Relaxed surfaces of FeAu (P4/mmm)

Miller indices refer to the conventional cell with roughly a = 2.7 Å, c = 3.9 Å. A slab's termination, or an adsorbate's site, needn't be the most stable one. Unless it was free, the lattice is the bulk crystal's, which may come from another functional.

A (101) slab (7 Au and 7 Fe atoms, net moment 22.3 μB), relaxed in r2SCAN with the first 6 atoms held:
14
Lattice="2.7798 0 0 0 4.7883 0 0 0 27.8003" pbc="T T F"
Fe 0 1.561 11.637
Au 1.39 3.955 11.637
Au 1.39 2.341 13.9
Fe 0 4.735 13.9
Au 1.39 0.727 16.164
Fe 0 3.121 16.164
Au 1.39 2.425 7.022
Fe 0 4.737 7.235
Fe 0 3.222 9.304
Au 1.39 0.839 9.399
Au 1.39 3.843 18.401
Fe 0 1.46 18.496
Fe 0 4.734 20.566
Au 1.39 2.257 20.778

A (320) slab (28 Au and 28 Fe atoms, net moment 89.7 μB), relaxed in r2SCAN with the first 22 atoms held:
56
Lattice="7.7975 0 0 0 10.0226 0 0 0 25.0135" pbc="T T F"
Au 1.949 7.324 10.579
Au 5.848 7.324 10.579
Fe 0 9.252 10.965
Fe 3.899 9.252 10.965
Au 1.949 1.156 11.35
Au 5.848 1.156 11.35
Fe 0 3.084 11.736
Fe 3.899 3.084 11.736
Au 1.949 5.011 12.121
Au 5.848 5.011 12.121
Fe 0 6.939 12.507
Fe 3.899 6.939 12.507
Au 1.949 8.866 12.892
Au 5.848 8.866 12.892
Fe 0 0.771 13.278
Fe 3.899 0.771 13.278
Au 1.949 2.698 13.663
Au 5.848 2.698 13.663
Fe 0 4.626 14.049
Fe 3.899 4.626 14.049
Au 1.949 6.553 14.434
Au 5.848 6.553 14.434
Au 1.898 1.751 7.653
Au 5.899 1.751 7.653
Fe 0 9.965 7.889
Fe 0 3.546 8.002
Fe 3.899 4.373 8.147
Au 1.543 5.768 8.126
Au 6.254 5.768 8.126
Fe 3.899 7.056 8.59
Au 2.437 9.274 8.641
Au 5.36 9.274 8.641
Fe 0 7.819 8.877
Fe 3.899 1.422 9.503
Fe 0 1.622 9.613
Au 2.035 3.503 9.788
Au 5.763 3.503 9.788
Fe 0 5.336 10.3
Fe 3.899 5.411 10.319
Fe 0 8.466 14.695
Fe 3.899 8.542 14.714
Au 1.864 0.352 15.225
Au 5.934 0.352 15.225
Fe 3.899 2.233 15.401
Fe 0 2.433 15.511
Fe 3.899 6.058 16.137
Au 1.461 4.603 16.373
Au 6.336 4.603 16.373
Fe 0 6.821 16.423
Au 2.356 8.109 16.887
Au 5.442 8.109 16.887
Fe 0 9.504 16.866
Fe 3.899 0.309 17.011
Fe 3.899 3.913 17.124
Au 2.001 2.104 17.361
Au 5.797 2.104 17.361

A (111) slab (14 Au and 14 Fe atoms, net moment 44.7 μB), relaxed in r2SCAN with the first 10 atoms held:
28
Lattice="4.7883 0 0 1.5607 7.1694 0 0 0 26.506" pbc="T T F"
Fe 4.735 2.132 11.498
Fe 3.121 5.716 11.498
Au 2.341 1.054 12.375
Au 5.516 4.639 12.375
Fe 3.121 3.561 13.253
Fe 6.296 7.146 13.253
Au 0.727 2.483 14.131
Au 3.902 6.068 14.131
Fe 3.121 1.405 15.008
Fe 1.508 4.99 15.008
Au 0.883 0.387 7.256
Fe 1.484 2.738 8.235
Fe 4.654 6.488 8.213
Au 2.287 5.217 8.697
Au 3.883 1.864 8.793
Fe 4.697 4.319 9.72
Fe 1.574 0.675 9.771
Au 5.571 6.8 10.647
Au 2.359 3.24 10.668
Au 3.884 3.882 15.838
Au 0.672 0.322 15.859
Fe 4.669 6.447 16.735
Fe 1.546 2.803 16.786
Au 2.36 5.257 17.713
Au 3.956 1.905 17.809
Fe 1.589 0.634 18.293
Fe 4.759 4.384 18.271
Au 5.36 6.735 19.251

A (312) slab (13 Au and 13 Fe atoms, net moment 41.9 μB), relaxed in r2SCAN:
26
Lattice="5.5367 0 0 -0.0458 6.7902 0 0 0 23.836" pbc="T T F"
Au 2.752 0.046 7.187
Fe 0.094 0.077 7.38
Au 1.333 2.352 7.811
Fe 4.152 2.287 8.08
Au 5.434 4.537 8.571
Fe 2.69 4.572 8.696
Fe 1.388 0.011 9.502
Au 4.097 6.752 9.574
Fe 0.001 2.257 10.277
Au 2.732 2.272 10.34
Au 1.336 4.538 11.095
Fe 4.145 4.502 11.069
Au 0.023 0.019 11.918
Fe 2.791 0.019 11.918
Au 4.201 2.29 12.741
Fe 1.392 2.326 12.767
Au 2.804 4.556 13.496
Fe -0.001 4.571 13.559
Fe 4.195 0.026 14.334
Au 1.44 0.076 14.262
Fe 2.847 2.255 15.14
Au 0.103 2.291 15.265
Fe 1.384 4.541 15.756
Au 4.204 4.475 16.025
Fe 5.442 6.751 16.456
Au 2.784 6.782 16.649

A (302) slab (26 Au and 26 Fe atoms, net moment 83.1 μB), relaxed in r2SCAN:
52
Lattice="5.5595 0 0 0 12.9503 0 0 0 25.0992" pbc="T T F"
Fe 0 12.69 7.432
Au 1.406 10.489 7.463
Au 4.153 10.489 7.463
Fe 2.78 8.146 8.144
Fe 0 8.164 8.117
Au 1.389 5.866 8.313
Au 4.17 5.866 8.313
Au 1.399 1.261 9.012
Au 4.161 1.261 9.012
Fe 0 3.541 8.957
Fe 2.78 3.534 8.968
Fe 2.78 11.799 9.497
Fe 0 11.763 9.61
Au 1.392 9.436 10.085
Au 4.168 9.436 10.085
Fe 2.78 7.036 10.439
Fe 0 7.053 10.425
Au 1.388 4.723 10.953
Au 4.172 4.723 10.953
Fe 0 2.347 11.245
Fe 2.78 2.358 11.257
Au 1.392 0.024 11.64
Au 4.167 0.024 11.64
Fe 0 10.584 12.114
Fe 2.78 10.588 12.096
Au 1.39 8.206 12.55
Au 4.17 8.206 12.55
Fe 0 5.824 13.003
Fe 2.78 5.829 12.985
Au 1.388 3.439 13.459
Au 4.172 3.439 13.459
Fe 0 1.105 13.842
Fe 2.78 1.116 13.854
Au 1.392 11.69 14.146
Au 4.168 11.69 14.146
Fe 0 9.377 14.661
Fe 2.78 9.359 14.674
Au 1.388 6.977 15.015
Au 4.172 6.977 15.015
Fe 2.78 4.65 15.49
Fe 0 4.614 15.603
Au 1.381 2.201 16.087
Au 4.179 2.201 16.087
Fe 0 12.879 16.131
Fe 2.78 12.871 16.142
Au 1.391 10.546 16.786
Au 4.169 10.546 16.786
Fe 2.78 8.249 16.982
Fe 0 8.266 16.955
Au 1.373 5.924 17.637
Au 4.186 5.924 17.637
Fe 2.78 3.723 17.667

A (312) slab (26 Au and 26 Fe atoms, net moment 83.5 μB), relaxed in r2SCAN with the first 24 atoms held:
52
Lattice="5.5367 0 0 -0.0917 13.5804 0 0 0 24.6373" pbc="T T F"
Fe 0 2.276 10.315
Au 2.768 2.276 10.315
Fe -0.046 9.066 10.315
Au 2.722 9.066 10.315
Au 1.373 4.542 11.117
Fe 4.141 4.542 11.117
Au 1.327 11.333 11.117
Fe 4.095 11.333 11.117
Au 0.023 0.019 11.918
Fe 2.791 0.019 11.918
Au -0.023 6.809 11.918
Fe 2.745 6.809 11.918
Fe 1.396 2.285 12.719
Au 4.164 2.285 12.719
Fe 1.35 9.076 12.719
Au 4.118 9.076 12.719
Fe 0 4.552 13.521
Au 2.768 4.552 13.521
Fe -0.046 11.342 13.521
Au 2.722 11.342 13.521
Au 1.419 0.028 14.322
Fe 4.187 0.028 14.322
Au 1.373 6.818 14.322
Fe 4.141 6.818 14.322
Au 2.759 0.102 7.19
Fe 0.109 0.139 7.416
Au 1.361 2.416 7.843
Au 1.287 9.044 7.955
Fe 4.19 2.324 8.058
Fe 4.184 9.101 8.171
Au 5.4 11.362 8.569
Au 5.475 4.588 8.665
Fe 2.604 11.416 8.68
Fe 2.797 4.545 8.872
Au 4.051 6.794 9.409
Fe 1.398 0.013 9.527
Fe 1.306 6.858 9.506
Au 4.061 13.56 9.574
Fe 2.835 2.237 15.131
Au -0.011 9.115 15.064
Fe 2.743 9.082 15.111
Au 0.09 2.3 15.228
Fe 1.344 4.549 15.765
Au 4.202 4.506 15.972
Fe 1.445 11.258 15.957
Au 4.186 11.312 16.069
Fe 5.402 13.573 16.467
Fe 5.487 6.77 16.579
Au 2.854 0.05 16.682
Au 2.78 6.678 16.794
Fe 4.032 8.955 17.222
Au 1.382 8.993 17.447

A (211) slab (9 Au and 9 Fe atoms, net moment 28.9 μB), relaxed in r2SCAN with the first 6 atoms held:
18
Lattice="4.7883 0 0 -1.5607 5.3121 0 0 0 23.6952" pbc="T T F"
Au 2.394 2.182 10.663
Fe 1.614 4.838 10.663
Au 0.78 0.253 11.848
Fe 0 2.909 11.848
Fe 3.175 0.98 13.032
Au 2.394 3.637 13.032
Au -0.75 2.638 7.157
Fe 4.764 0.081 7.386
Au 2.376 0.653 8.191
Fe 1.566 3.295 8.287
Fe 0.013 1.467 9.481
Au -0.775 4.108 9.52
Au 0.775 1.71 14.175
Fe -0.013 4.351 14.214
Fe 3.222 2.523 15.408
Au 2.412 5.165 15.504
Fe 1.585 0.425 16.309
Au 0.75 3.18 16.539

A (301) slab (12 Au and 12 Fe atoms, net moment 38.5 μB), relaxed in r2SCAN with the first 8 atoms held:
24
Lattice="2.7798 0 0 0 12.0221 0 0 0 24.1363" pbc="T T F"
Fe 0 3.15 10.716
Au 1.39 9.161 10.716
Au 1.39 0.932 11.617
Fe 0 6.943 11.617
Au 1.39 4.726 12.519
Fe 0 10.737 12.519
Fe 0 2.508 13.42
Au 1.39 8.519 13.42
Au 1.39 6.029 7.059
Fe 0 11.841 7.467
Au 1.39 9.664 7.892
Fe 0 3.887 8.199
Au 1.39 1.662 8.731
Fe 0 7.55 8.914
Au 1.39 5.42 9.87
Fe 0 11.363 9.858
Au 1.39 0.238 14.267
Fe 0 6.317 14.278
Fe 0 10.13 15.222
Au 1.39 3.996 15.405
Fe 0 1.771 15.937
Au 1.39 8.016 16.244
Fe 0 5.839 16.669
Au 1.39 11.651 17.077

A (321) slab (28 Au and 28 Fe atoms, net moment 89.6 μB), relaxed in r2SCAN with the first 20 atoms held:
56
Lattice="5.5367 0 0 2.6537 14.3886 0 0 0 24.8085" pbc="T T F"
Au 2.768 1.074 10.892
Fe 5.537 1.074 10.892
Fe 4.095 8.268 10.892
Au 6.864 8.268 10.892
Fe 1.35 5.605 11.648
Au 4.118 5.605 11.648
Au 2.677 12.8 11.648
Fe 5.445 12.8 11.648
Au 1.373 2.943 12.404
Fe 4.141 2.943 12.404
Fe 2.7 10.137 12.404
Au 5.468 10.137 12.404
Fe 1.396 0.28 13.161
Au 4.164 0.28 13.161
Au 2.722 7.474 13.161
Fe 5.491 7.474 13.161
Fe 2.745 4.811 13.917
Au 5.514 4.811 13.917
Au 4.072 12.005 13.917
Fe 6.841 12.005 13.917
Au 5.187 14.038 7.199
Fe 5.43 0.041 7.424
Au 2.94 11.837 7.739
Au 4.126 4.526 7.952
Fe 5.786 11.454 8.046
Fe 1.511 4.608 8.193
Au 1.344 1.958 8.455
Au 5.214 8.865 8.551
Fe 2.37 9.367 8.638
Fe 4.049 1.918 8.659
Au 2.841 6.745 9.051
Au 6.753 13.548 9.415
Fe 5.601 6.369 9.452
Fe 3.944 13.702 9.463
Au 4.088 10.925 10.113
Au 5.529 3.7 10.173
Fe 2.758 3.759 10.166
Fe 6.857 10.925 10.196
Fe 5.52 2.154 14.612
Fe 4.082 9.321 14.642
Au 6.848 9.379 14.636
Au 2.752 2.154 14.696
Fe 5.55 13.766 15.346
Fe 1.24 6.711 15.357
Au 2.741 13.92 15.393
Au 4 6.334 15.758
Fe 2.791 11.162 16.149
Fe 4.471 3.712 16.171
Au 1.627 4.215 16.257
Au 5.496 11.121 16.354
Fe 5.33 8.471 16.616
Fe 1.055 1.625 16.763
Au 2.715 8.553 16.856
Au 3.9 1.243 17.07
Fe 6.947 13.039 17.384
Au 4.307 13.43 17.61

A (302) slab (13 Au and 13 Fe atoms, net moment 41.2 μB), relaxed in r2SCAN with the first 10 atoms held:
26
Lattice="2.7798 0 0 0 12.9503 0 0 0 24.6808" pbc="T T F"
Au 1.39 8.206 10.457
Fe 0 5.849 10.876
Au 1.39 3.492 11.294
Fe 0 1.135 11.713
Au 1.39 11.728 12.131
Fe 0 9.37 12.55
Au 1.39 7.013 12.968
Fe 0 4.656 13.386
Au 1.39 2.298 13.805
Fe 0 12.892 14.223
Au 1.39 1.133 7.06
Fe 0 11.72 7.728
Au 1.39 9.402 7.869
Fe 0 6.995 8.514
Au 1.39 4.71 8.689
Fe 0 2.349 9.146
Au 1.39 0.017 9.677
Fe 0 10.558 10
Au 1.39 10.523 14.609
Fe 0 8.202 15.011
Au 1.39 5.753 15.642
Fe 0 3.482 15.745
Au 1.39 1.137 16.385
Fe 0 11.817 16.56
Au 1.39 9.535 17.248
Fe 0 7.309 17.266

A (213) slab (12 Au and 12 Fe atoms, net moment 38.6 μB), relaxed in r2SCAN with the first 8 atoms held:
24
Lattice="5.5367 0 0 1.3956 6.057 0 0 0 24.1016" pbc="T T F"
Fe 2.745 3.195 10.703
Au 5.514 3.195 10.703
Fe 1.35 0.965 11.602
Au 4.118 0.965 11.602
Fe 1.35 4.792 12.5
Au 4.118 4.792 12.5
Au 2.722 2.562 13.398
Fe 5.491 2.562 13.398
Au 4.237 6.04 7.189
Fe 6.839 5.932 7.343
Au 2.814 3.771 7.942
Fe 5.482 3.922 8.125
Au 1.276 1.663 8.754
Fe 4.076 1.61 8.909
Fe 4.157 5.422 9.786
Au 1.443 5.444 9.877
Au 1.257 0.313 14.225
Fe 4.079 0.334 14.315
Fe 4.161 4.147 15.193
Au 1.423 4.093 15.347
Fe 2.754 1.835 15.976
Au 5.422 1.986 16.159
Fe 2.793 5.881 16.758
Au 5.395 5.774 16.913

A (212) slab (20 Au and 20 Fe atoms, net moment 64.1 μB), relaxed in r2SCAN:
40
Lattice="6.7903 0 0 2.3133 8.4656 0 0 0 24.7015" pbc="T T F"
Au 2.408 7.35 7.301
Fe 4.379 0.561 7.899
Fe 2.139 4.821 7.93
Au 2.34 2.155 8.141
Au 6.724 6.316 8.068
Fe 4.567 7.949 8.749
Fe 6.769 3.706 8.825
Au 6.741 1.032 9.035
Au 4.5 5.101 9.065
Fe 4.509 2.433 9.684
Fe 2.254 6.62 9.785
Au 6.883 8.132 10.333
Au 2.318 3.889 10.369
Fe 2.251 1.177 10.723
Fe 6.816 5.439 10.714
Au 6.786 2.702 11.326
Au 4.541 6.964 11.282
Fe 4.592 4.294 11.741
Fe 6.8 0.044 11.762
Au 4.471 1.573 12.322
Au 2.282 5.77 12.38
Fe 6.743 7.298 12.94
Fe 2.161 3.048 12.961
Au 2.212 0.379 13.419
Au 6.758 4.64 13.376
Fe 6.727 1.903 13.988
Fe 4.502 6.166 13.979
Au 4.435 3.454 14.333
Au 2.184 7.676 14.368
Fe 4.499 0.722 14.916
Fe 2.244 4.909 15.017
Au 2.253 2.241 15.636
Au 6.802 6.311 15.666
Fe 6.774 3.636 15.876
Fe 4.499 7.859 15.953
Au 6.819 1.026 16.633
Au 4.413 5.188 16.56
Fe 4.613 2.521 16.771
Fe 2.373 6.782 16.803
Au 6.658 8.458 17.4

A (001) slab (8 Au and 8 Fe atoms, net moment 25.4 μB), relaxed in r2SCAN with the first 6 atoms held:
16
Lattice="2.7798 0 0 0 5.5595 0 0 0 29.815" pbc="T T F"
Fe 0 0 12.958
Fe 0 2.78 12.958
Au 1.39 1.39 14.908
Au 1.39 4.17 14.908
Fe 0 0 16.857
Fe 0 2.78 16.857
Au 1.39 4.17 7.373
Fe 0 0.151 9.044
Fe 0 2.628 9.044
Au 1.39 1.39 11.041
Au 1.39 4.17 10.974
Au 1.39 1.39 18.841
Au 1.39 4.17 18.774
Fe 0 2.931 20.771
Fe 0 5.408 20.771
Au 1.39 1.39 22.442

A (214) slab (28 Au and 28 Fe atoms, net moment 90.1 μB), relaxed in r2SCAN:
56
Lattice="6.7903 0 0 2.2385 11.5682 0 0 0 24.9585" pbc="T T F"
Fe 0.324 0.306 7.465
Au 6.715 9.985 7.584
Au 2.032 4.178 7.694
Fe 6.81 2.6 8.049
Fe 4.673 8.499 8.059
Au 4.552 1.118 8.184
Au 2.204 6.932 8.245
Fe 4.619 11.114 8.673
Fe 6.873 5.444 8.807
Au 2.361 9.595 8.824
Au 4.471 3.743 8.991
Fe 2.174 1.974 9.13
Fe 6.837 8.005 9.369
Au 4.591 6.42 9.646
Au 6.77 0.594 10.01
Fe 2.287 5.061 10.232
Fe 6.815 10.663 10.188
Au 6.795 3.361 10.581
Au 4.49 9.095 10.619
Fe 4.567 1.75 10.895
Fe 2.275 7.55 10.937
Au 2.364 0.243 11.321
Au 6.788 6.026 11.413
Fe 4.547 4.511 11.689
Fe 2.287 10.189 11.718
Au 2.353 2.942 11.96
Au 6.815 8.702 12.041
Fe 4.463 7.061 12.386
Fe 6.916 1.424 12.572
Au 6.803 11.352 12.917
Au 2.236 5.544 12.999
Fe 4.541 9.865 13.241
Fe 6.832 3.974 13.269
Au 4.591 2.459 13.545
Au 2.225 8.242 13.637
Fe 2.314 0.935 14.022
Fe 6.812 6.735 14.063
Au 2.338 10.958 14.339
Au 4.585 5.124 14.377
Fe 2.302 3.424 14.726
Fe 6.803 9.391 14.77
Au 4.609 7.891 14.949
Au 6.789 2.065 15.313
Fe 4.542 0.481 15.589
Fe 2.415 6.512 15.829
Au 6.909 4.742 15.968
Au 4.467 10.459 16.134
Fe 4.507 3.041 16.151
Fe 2.209 8.939 16.286
Au 2.385 1.554 16.714
Au 6.828 7.367 16.775
Fe 4.569 5.885 16.91
Fe 8.945 11.555 16.9
Au 2.557 4.308 17.265
Au 6.903 10.068 17.374
Fe 4.266 8.18 17.493

A (102) slab (14 Au and 14 Fe atoms, net moment 44.4 μB), relaxed in r2SCAN with the first 10 atoms held:
28
Lattice="2.7798 0 0 0 13.5807 0 0 0 25.3923" pbc="T T F"
Au 1.39 4.496 11.1
Au 1.39 11.286 11.1
Fe 0 6.753 11.898
Fe 0 13.543 11.898
Au 1.39 2.22 12.696
Au 1.39 9.01 12.696
Fe 0 4.477 13.494
Fe 0 11.267 13.494
Au 1.39 6.734 14.292
Au 1.39 13.525 14.292
Fe 0 0.04 7.307
Au 1.39 2.352 7.806
Au 1.39 9.294 8.091
Fe 0 11.493 8.6
Fe 0 4.409 8.779
Au 1.39 6.725 9.389
Au 1.39 0.043 9.579
Fe 0 2.297 10.252
Fe 0 8.896 10.356
Fe 0 9.125 15.037
Fe 0 2.143 15.14
Au 1.39 4.397 15.813
Au 1.39 11.296 16.003
Fe 0 0.03 16.614
Fe 0 6.527 16.792
Au 1.39 8.727 17.301
Au 1.39 2.088 17.586
Fe 0 4.4 18.085
